Relaxed structures: P-3m1 Ge2Sb2Te5(0001) on P21/c CaTiSiO5(100)

4 cells of Ge2Sb2Te5(0001) on 1 of CaTiSiO5(100), with [1-100] along [001]; the film is strained by +2.5% and −4.6% in the plane and +1.4% along its normal. The learned potential PET-MAD placed the film on the substrate, for up to three pairs of terminations. DFT then relaxed up to 6 Å on each side of the interface, with the rest of the substrate held and the rest of the film rigid, and the same atoms of each slab alone.

The interface (16 Ca, 16 Ge, 80 O, 16 Sb, 16 Si, 40 Te and 16 Ti atoms), relaxed in r2SCAN+rVV10:
200
Lattice="7.0119 0 0 0 8.7017 0 0 0 71.68" pbc="T T F"
O 0.198 1.559 7.223
O 3.708 2.79 7.222
O 5.873 4.604 7.659
O 2.366 8.45 7.661
O 1.165 5.968 7.762
O 4.672 7.085 7.762
Ca 4.821 0.829 7.937
Ca 1.313 3.523 7.937
Si 1.027 0.584 8.172
Si 4.535 3.767 8.172
Ti 6.33 6.336 8.274
Ti 2.823 6.716 8.274
O 3.45 4.867 8.77
O 6.955 8.186 8.774
O 1.668 1.575 9.33
O 5.175 2.78 9.333
O 6.137 5.946 10.068
O 2.632 7.106 10.068
O 4.487 0.313 10.493
O 0.981 4.038 10.492
Ti 1.521 2.189 11.12
Ti 5.027 2.162 11.12
O 6.761 1.561 11.206
O 3.255 2.789 11.204
Si 6.801 4.906 11.18
Ca 3.282 5.022 11.172
Ca 6.786 8.029 11.172
Si 3.295 8.146 11.18
O 2.074 0.327 11.78
O 5.58 4.024 11.782
O 0.412 5.953 12.257
O 3.918 7.1 12.257
O 4.795 1.602 13.047
O 1.289 2.749 13.047
O 3.149 4.681 13.533
O 6.655 8.371 13.533
Ca 1.965 0.704 14.149
Ca 5.471 3.647 14.149
O 5.459 5.907 14.146
Ti 0.205 6.531 14.149
Ti 3.711 6.522 14.149
O 1.953 7.146 14.146
Si 5.455 0.595 14.153
Si 1.949 3.756 14.153
O 0.751 4.685 14.771
O 4.257 8.368 14.771
O 6.109 1.603 15.261
O 2.603 2.748 15.261
O 3.489 5.954 16.037
O 6.995 7.099 16.037
O 1.835 0.334 16.527
O 5.341 4.017 16.527
Ti 2.381 2.18 17.15
Ti 5.887 2.171 17.15
Si 4.143 4.946 17.145
Si 0.637 8.107 17.145
O 4.139 1.556 17.153
O 0.633 2.795 17.153
Ca 0.621 5.055 17.15
Ca 4.127 7.998 17.15
O 6.449 0.331 17.765
O 2.943 4.02 17.765
O 4.803 5.953 18.251
O 1.297 7.1 18.251
O 2.174 1.602 19.042
O 5.68 2.749 19.042
O 0.528 4.681 19.527
O 4.035 8.371 19.527
Si 2.835 0.595 20.148
Ca 6.356 0.704 20.142
Ca 2.85 3.647 20.142
Si 6.34 3.756 20.148
O 2.838 5.907 20.14
Ti 1.09 6.522 20.143
Ti 4.596 6.531 20.143
O 6.344 7.146 20.14
O 5.142 4.685 20.766
O 1.636 8.368 20.766
O 3.488 1.603 21.256
O 6.994 2.748 21.256
O 0.868 5.954 22.031
O 4.374 7.099 22.031
O 6.226 0.334 22.521
O 2.72 4.017 22.521
O 1.519 1.556 23.147
Ti 3.267 2.171 23.144
Ti 6.772 2.18 23.144
O 5.025 2.795 23.147
Si 1.522 4.946 23.139
Ca 5.012 5.055 23.144
Ca 1.506 7.998 23.144
Si 5.028 8.107 23.139
O 3.828 0.331 23.759
O 0.322 4.02 23.759
O 2.182 5.953 24.245
O 5.688 7.1 24.245
O 6.543 1.605 25.045
O 3.037 2.745 25.045
O 4.892 4.676 25.51
O 1.386 8.377 25.51
Si 0.168 0.56 26.121
Ca 3.707 0.683 26.122
Ca 0.201 3.668 26.122
Si 3.673 3.791 26.121
O 0.208 5.905 26.102
O 3.714 7.147 26.102
Ti 1.948 6.517 26.164
Ti 5.454 6.535 26.164
O 2.483 4.668 26.804
O 5.989 8.385 26.804
O 0.823 1.593 27.239
O 4.329 2.758 27.239
O 5.288 5.927 27.965
O 1.782 7.125 27.965
O 3.525 0.501 28.502
O 0.019 3.85 28.502
Ti 0.613 1.988 29.042
Ti 4.119 2.363 29.042
Si 5.935 4.929 29.106
Si 2.429 8.124 29.105
Ca 2.128 5.157 29.341
Ca 5.635 7.894 29.34
O 5.806 1.603 29.495
O 2.3 2.747 29.496
O 1.108 0.266 29.636
O 4.614 4.084 29.637
O 6.749 5.899 30.079
O 3.244 7.152 30.078
Te 3.456 1.117 32.537
Te 6.958 3.275 32.532
Te 3.442 5.419 32.603
Te 6.948 7.678 32.608
Sb 1.007 1.134 34.247
Sb 4.512 3.295 34.254
Sb 1.062 5.447 34.336
Sb 4.568 7.685 34.337
Te 5.64 1.078 36.313
Te 2.132 3.314 36.314
Te 5.617 5.468 36.325
Te 2.11 7.62 36.324
Ge 3.192 1.135 38.016
Ge 6.698 3.311 38.016
Ge 3.192 5.486 38.016
Ge 6.698 7.662 38.016
Te 0.855 1.113 39.758
Te 4.361 3.288 39.758
Te 0.855 5.463 39.758
Te 4.361 7.639 39.758
Ge 5.516 1.135 41.5
Ge 2.01 3.31 41.5
Ge 5.516 5.486 41.5
Ge 2.01 7.661 41.5
Te 3.156 1.117 43.177
Te 6.662 3.292 43.177
Te 3.156 5.467 43.177
Te 6.662 7.643 43.177
Sb 0.801 1.128 45.235
Sb 4.307 3.304 45.235
Sb 0.801 5.479 45.235
Sb 4.307 7.655 45.235
Te 5.438 1.117 46.954
Te 1.932 3.293 46.954
Te 5.438 5.468 46.954
Te 1.932 7.644 46.954
Te 3.284 1.119 50.14
Te 6.79 3.295 50.14
Te 3.284 5.47 50.14
Te 6.79 7.645 50.14
Sb 0.901 1.135 51.859
Sb 4.407 3.31 51.859
Sb 0.901 5.486 51.859
Sb 4.407 7.661 51.859
Te 5.563 1.115 53.917
Te 2.057 3.291 53.917
Te 5.563 5.466 53.917
Te 2.057 7.641 53.917
Ge 3.192 1.135 55.592
Ge 6.698 3.311 55.592
Ge 3.192 5.486 55.592
Ge 6.698 7.662 55.592
Te 0.855 1.113 57.334
Te 4.361 3.288 57.334
Te 0.855 5.463 57.334
Te 4.361 7.639 57.334
Ge 5.516 1.135 59.076
Ge 2.01 3.31 59.076
Ge 5.516 5.486 59.076
Ge 2.01 7.661 59.076
Te 3.095 1.115 60.745
Te 6.601 3.29 60.745
Te 3.095 5.466 60.745
Te 6.601 7.641 60.745
Sb 0.683 1.132 62.787
Sb 4.189 3.307 62.787
Sb 0.683 5.483 62.787
Sb 4.189 7.658 62.787
Te 5.296 1.114 64.508
Te 1.79 3.289 64.508
Te 5.296 5.465 64.508
Te 1.79 7.64 64.508

The strained slab of P-3m1 Ge2Sb2Te5(0001) alone (16 Ge, 16 Sb and 40 Te atoms), relaxed in r2SCAN+rVV10:
72
Lattice="7.0119 0 0 0 8.7017 0 0 0 46.08" pbc="T T F"
Te 3.408 1.1 7.066
Te 6.913 3.276 7.065
Te 3.406 5.452 7.065
Te 6.913 7.627 7.066
Sb 1.012 1.121 8.791
Sb 4.517 3.296 8.792
Sb 1.011 5.471 8.791
Sb 4.518 7.646 8.791
Te 5.596 1.099 10.809
Te 2.09 3.275 10.81
Te 5.596 5.45 10.81
Te 2.09 7.626 10.809
Ge 3.17 1.126 12.51
Ge 6.676 3.301 12.51
Ge 3.17 5.476 12.51
Ge 6.676 7.652 12.51
Te 0.833 1.103 14.252
Te 4.339 3.278 14.252
Te 0.833 5.454 14.252
Te 4.339 7.629 14.252
Ge 5.494 1.125 15.994
Ge 1.988 3.3 15.994
Ge 5.494 5.476 15.994
Ge 1.988 7.651 15.994
Te 3.134 1.107 17.671
Te 6.64 3.282 17.671
Te 3.134 5.457 17.671
Te 6.64 7.633 17.671
Sb 0.779 1.119 19.729
Sb 4.285 3.294 19.729
Sb 0.779 5.469 19.729
Sb 4.285 7.645 19.729
Te 5.415 1.108 21.449
Te 1.909 3.283 21.449
Te 5.415 5.459 21.449
Te 1.909 7.634 21.449
Te 3.262 1.109 24.634
Te 6.768 3.285 24.634
Te 3.262 5.46 24.634
Te 6.768 7.636 24.634
Sb 0.879 1.125 26.354
Sb 4.385 3.301 26.354
Sb 0.879 5.476 26.354
Sb 4.385 7.651 26.354
Te 5.54 1.105 28.412
Te 2.034 3.281 28.412
Te 5.54 5.456 28.412
Te 2.034 7.632 28.412
Ge 3.17 1.126 30.086
Ge 6.676 3.301 30.086
Ge 3.17 5.476 30.086
Ge 6.676 7.652 30.086
Te 0.833 1.103 31.828
Te 4.339 3.278 31.828
Te 0.833 5.454 31.828
Te 4.339 7.629 31.828
Ge 5.494 1.125 33.57
Ge 1.988 3.3 33.57
Ge 5.494 5.476 33.57
Ge 1.988 7.651 33.57
Te 3.072 1.105 35.239
Te 6.578 3.281 35.239
Te 3.072 5.456 35.239
Te 6.578 7.631 35.239
Sb 0.661 1.122 37.281
Sb 4.167 3.297 37.281
Sb 0.661 5.473 37.281
Sb 4.167 7.648 37.281
Te 5.273 1.104 39.003
Te 1.767 3.279 39.003
Te 5.273 5.455 39.003
Te 1.767 7.63 39.003

The interface (16 Ca, 16 Ge, 80 O, 16 Sb, 16 Si, 40 Te and 16 Ti atoms), relaxed in r2SCAN+rVV10:
200
Lattice="7.0119 0 0 0 8.7017 0 0 0 71.68" pbc="T T F"
O 5.903 5.907 7.224
O 2.403 7.143 7.221
O 4.569 0.252 7.663
O 1.061 4.1 7.664
O 6.87 1.618 7.768
O 3.364 2.733 7.768
Ca 3.505 5.179 7.939
Ca 7.008 7.874 7.94
Si 6.732 4.934 8.174
Si 3.228 8.118 8.173
Ti 5.02 1.986 8.28
Ti 1.514 2.365 8.28
O 2.146 0.518 8.773
O 5.651 3.833 8.777
O 0.361 5.928 9.331
O 3.869 7.129 9.333
O 4.829 1.597 10.075
O 1.324 2.753 10.075
O 3.18 4.66 10.499
O 6.685 8.393 10.498
Ti 0.22 6.543 11.121
Ti 3.726 6.509 11.122
Si 5.491 0.556 11.188
Ca 1.98 0.671 11.175
Ca 5.484 3.678 11.174
Si 1.985 3.796 11.187
O 5.454 5.911 11.204
O 1.948 7.141 11.202
O 0.764 4.679 11.785
O 4.27 8.374 11.788
O 6.109 1.603 12.268
O 2.603 2.748 12.268
O 3.489 5.954 13.044
O 6.995 7.099 13.044
O 1.835 0.334 13.534
O 5.341 4.017 13.534
O 4.139 1.556 14.16
Ti 2.381 2.18 14.157
Ti 5.887 2.171 14.157
O 0.633 2.795 14.16
Si 4.143 4.946 14.152
Ca 0.621 5.055 14.157
Ca 4.127 7.998 14.157
Si 0.637 8.107 14.152
O 6.449 0.331 14.772
O 2.943 4.02 14.772
O 4.803 5.953 15.258
O 1.297 7.1 15.258
O 2.174 1.602 16.048
O 5.68 2.749 16.048
O 0.528 4.681 16.534
O 4.035 8.371 16.534
Ca 6.356 0.704 17.149
Ca 2.85 3.647 17.149
O 2.838 5.907 17.146
Ti 1.09 6.522 17.15
Ti 4.596 6.531 17.15
O 6.344 7.146 17.146
Si 2.835 0.595 17.154
Si 6.34 3.756 17.154
O 5.142 4.685 17.772
O 1.636 8.368 17.772
O 3.488 1.603 18.262
O 6.994 2.748 18.262
O 0.868 5.954 19.038
O 4.374 7.099 19.038
O 6.226 0.334 19.528
O 2.72 4.017 19.528
Si 1.522 4.946 20.146
Si 5.028 8.107 20.146
O 1.519 1.556 20.154
Ti 3.267 2.171 20.151
Ti 6.772 2.18 20.151
O 5.025 2.795 20.154
Ca 5.012 5.055 20.151
Ca 1.506 7.998 20.151
O 3.828 0.331 20.766
O 0.322 4.02 20.766
O 2.182 5.953 21.252
O 5.688 7.1 21.252
O 6.566 1.602 22.042
O 3.06 2.749 22.042
O 4.92 4.681 22.528
O 1.414 8.371 22.528
Si 0.214 0.595 23.148
Ca 3.736 0.704 23.143
Ca 0.23 3.647 23.143
Si 3.72 3.756 23.148
O 0.217 5.907 23.141
Ti 1.975 6.531 23.144
Ti 5.481 6.522 23.144
O 3.723 7.146 23.141
O 2.521 4.685 23.766
O 6.027 8.368 23.766
O 0.868 1.603 24.256
O 4.374 2.748 24.256
O 5.238 5.957 25.044
O 1.732 7.096 25.044
O 3.583 0.326 25.513
O 0.077 4.026 25.513
O 5.908 1.554 26.112
O 2.402 2.797 26.112
Si 5.87 4.91 26.123
Ca 2.395 5.034 26.127
Ca 5.901 8.019 26.127
Si 2.364 8.143 26.123
Ti 0.634 2.166 26.171
Ti 4.14 2.185 26.171
O 1.172 0.315 26.806
O 4.678 4.036 26.806
O 6.525 5.944 27.241
O 3.019 7.11 27.241
O 3.976 1.577 27.972
O 0.469 2.775 27.972
O 2.214 4.852 28.506
O 5.72 8.201 28.506
Ti 6.315 6.34 29.044
Ti 2.809 6.714 29.045
Si 4.625 0.579 29.112
Si 1.119 3.774 29.111
Ca 0.817 0.807 29.347
Ca 4.325 3.544 29.345
O 4.496 5.954 29.498
O 0.99 7.099 29.498
O 6.81 4.619 29.641
O 3.304 8.435 29.642
O 5.44 1.549 30.085
O 1.934 2.803 30.084
Te 2.156 5.475 32.54
Te 5.658 7.632 32.535
Te 2.143 1.074 32.607
Te 5.648 3.333 32.611
Sb 6.719 5.492 34.249
Sb 6.775 1.103 34.34
Sb 3.269 3.341 34.34
Sb 3.212 7.653 34.257
Te 4.318 1.124 36.328
Te 0.811 3.276 36.327
Te 4.341 5.435 36.317
Te 0.833 7.671 36.317
Ge 1.893 1.143 38.019
Ge 5.399 3.318 38.019
Ge 1.893 5.494 38.019
Ge 5.399 7.669 38.019
Te 6.568 1.12 39.761
Te 3.062 3.295 39.761
Te 6.568 5.471 39.761
Te 3.062 7.646 39.761
Ge 4.217 1.142 41.503
Ge 0.711 3.317 41.503
Ge 4.217 5.493 41.503
Ge 0.711 7.668 41.503
Te 1.857 1.124 43.18
Te 5.363 3.299 43.18
Te 1.857 5.475 43.18
Te 5.363 7.65 43.18
Sb 6.514 1.136 45.238
Sb 3.008 3.311 45.238
Sb 6.514 5.487 45.238
Sb 3.008 7.662 45.238
Te 4.138 1.125 46.958
Te 0.633 3.3 46.958
Te 4.138 5.476 46.958
Te 0.633 7.651 46.958
Te 1.985 1.126 50.143
Te 5.491 3.302 50.143
Te 1.985 5.477 50.143
Te 5.491 7.653 50.143
Sb 6.614 1.142 51.863
Sb 3.108 3.318 51.863
Sb 6.614 5.493 51.863
Sb 3.108 7.668 51.863
Te 4.263 1.123 53.921
Te 0.757 3.298 53.921
Te 4.263 5.473 53.921
Te 0.757 7.649 53.921
Ge 1.893 1.143 55.595
Ge 5.399 3.318 55.595
Ge 1.893 5.494 55.595
Ge 5.399 7.669 55.595
Te 6.568 1.12 57.337
Te 3.062 3.295 57.337
Te 6.568 5.471 57.337
Te 3.062 7.646 57.337
Ge 4.217 1.142 59.079
Ge 0.711 3.317 59.079
Ge 4.217 5.493 59.079
Ge 0.711 7.668 59.079
Te 1.795 1.122 60.748
Te 5.301 3.298 60.748
Te 1.795 5.473 60.748
Te 5.301 7.649 60.748
Sb 6.396 1.139 62.79
Sb 2.89 3.314 62.79
Sb 6.396 5.49 62.79
Sb 2.89 7.665 62.79
Te 3.996 1.121 64.511
Te 0.49 3.296 64.511
Te 3.996 5.472 64.511
Te 0.49 7.647 64.511
